Computed properties of Cs2BaCd2O4 (C2/m)

The starting structure is a guess, made by putting other elements into another crystal's structure, and relaxing or resizing it with learned potentials.

How was it computed?
HSE06: hybrid DFT (our DFT code), gave the structure
r2SCAN: meta-GGA DFT (our DFT code), relaxed for itself
MACE-MPA-0+D3(BJ): machine-learned potential, relaxed for itself

Computing times, on virtual CPUs of a shared AMD EPYC server
Method | k-points | One run
HSE06 (our DFT code) | 4×4×4 | 86 s on 2 CPUs
r2SCAN (our DFT code) | 6×6×6 | 1.8 min on 1 CPU
r2SCAN+rVV10 (VASP) | 6×6×6 | not given
MS1 (VASP) | 6×6×6 | not given
DD-RSH-CAM (our DFT code) | 4×4×4 | 2 min on 2 CPUs
MACE-MPA-0+D3(BJ) | n/a | under 1 s on 1 CPU
One run is the wall time to compute the 9-atom cell from scratch, at fixed geometry with those k-points, plus any analysis of its bands, orbitals and charges, which differs between methods. One run of DD-RSH-CAM (our DFT code) leaves out the run for its permittivity. Semilocal runs correct the energies, forces and stresses of HSE06 (our DFT code) for a coarse k-mesh, and a single run's time leaves them out.

The HSE06 k-mesh is coarse, which can put its gap about 0.05 eV off.

Where are the atoms?
data_Cs2BaCd2O4
_symmetry_space_group_name_H-M 'C2/m'
_symmetry_Int_Tables_number 12
_cell_length_a 13.728
_cell_length_b 3.983
_cell_length_c 9.933
_cell_angle_alpha 90
_cell_angle_beta 131.04
_cell_angle_gamma 90
loop_
_atom_site_label
_atom_site_fract_x
_atom_site_fract_y
_atom_site_fract_z
O1 0.2212 0 0.3467
O2 0.4445 0 0.126
Cd1 0.3633 0 0.6322
Cs1 0.1659 0 0.771
Ba1 0 0 0

Cs has 5 O at 3.06 to 3.18 Å; Ba has 6 O at 2.71 Å; Cd has 4 O at 2.10 to 2.38 Å.

What is known of its stability?
At 0 K, HSE06 finds no imaginary vibration at the zone centre.

What does the calculation predict?
Property | HSE06 | r2SCAN | MACE-MPA-0+D3(BJ)
Band gap (eV) | 2.80 | 1.93 | n/a
Formation energy (eV/atom) | −1.413 | −1.603 | −1.590
Volume per atom (Å³) | 22.76 | 22.63 | 23.10
Bulk modulus (GPa) | n/a | n/a | 39
Harmonic-mean electron mass (m_e) | n/a | 0.406 | n/a
Shear modulus (GPa) | n/a | n/a | 16

In HSE06 the gap is indirect. The hybrid DD-RSH-CAM in our DFT code disagrees on the band gap, giving 4.15 eV.